Relaxed point defects in ZnSc5Sn4Pt5Pd4 (I-4)

Each is one defect in a periodic cell, named by the atoms that it adds and removes. Nearby atoms may have rearranged, and its site needn't be the most stable one. Unless it was free, the lattice is the bulk crystal's, which may come from another functional.

One interstitial He atom (HePd12Pt15Sc15Sn12Zn3), relaxed in LDA with the lattice free:
58
Lattice="-10.0473 0.0001 0 -5.0237 5.024 9.62 -0.0003 20.0957 19.2399" pbc="T T T"
Pd -1.893 0.854 1.464
Sn -0.991 2.983 3.189
Sc -3.957 1.897 3.256
Pt -5.979 3.057 4.71
Pd -3.1 4.116 4.666
Pt -10.03 5.002 4.81
Sn -7.972 3.986 6.397
Sc -5.006 5.002 6.416
Sn -2.04 6.017 6.397
Pt -0.976 8.07 7.921
He -10.03 5.002 8.009
Pt -6.961 5.995 8.097
Pd -4.144 6.936 8.149
Sc -11.97 6.05 9.557
Sn -9.015 7.06 9.621
Sn -2.983 9.019 9.629
Sc -10.03 10.026 9.602
Sc -6.054 8.107 9.685
Pt -14.074 6.949 11.136
Pt -8.085 9.053 11.309
Pt -1.927 10.998 11.309
Pd -10.916 8.119 11.353
Sc -13.134 8.976 12.762
Zn -10.03 10.026 12.819
Sc -6.925 11.075 12.762
Sn -3.998 12.044 12.809
Sc -1.032 13.13 12.876
Pd -11.936 10.912 14.286
Pt -9.057 11.971 14.33
Pt -3.06 14.07 14.501
Pd -5.883 13.14 14.553
Sn -11.037 13.027 16.009
Sc -8.111 14.002 15.954
Zn -5.006 15.049 16.035
Sc -1.901 16.097 15.954
Sc -14.005 11.966 16.081
Pd -13.12 14.187 17.488
Pd -6.94 15.912 17.488
Pt -4.013 17.005 17.541
Pt -10.03 15.05 17.629
Pd -0.845 18.139 17.769
Sn -12.053 16.056 19.249
Sn -6.021 18.015 19.241
Sc -3.066 19.025 19.177
Zn -10.03 20.073 19.222
Sc -8.982 16.968 19.304
Pd -8.12 19.197 20.704
Pt -11.009 18.126 20.756
Pt -5.006 20.073 20.827
Pd -14.168 16.956 20.973
Sn -13.036 19.065 22.449
Sc -10.03 20.073 22.438
Sn -7.024 21.082 22.449
Pt -11.977 21.053 24.121
Pd -9.153 21.983 24.173
Sn -14.047 22.096 25.629
Sc -11.078 23.157 25.701
Pt -13.099 24.104 27.337
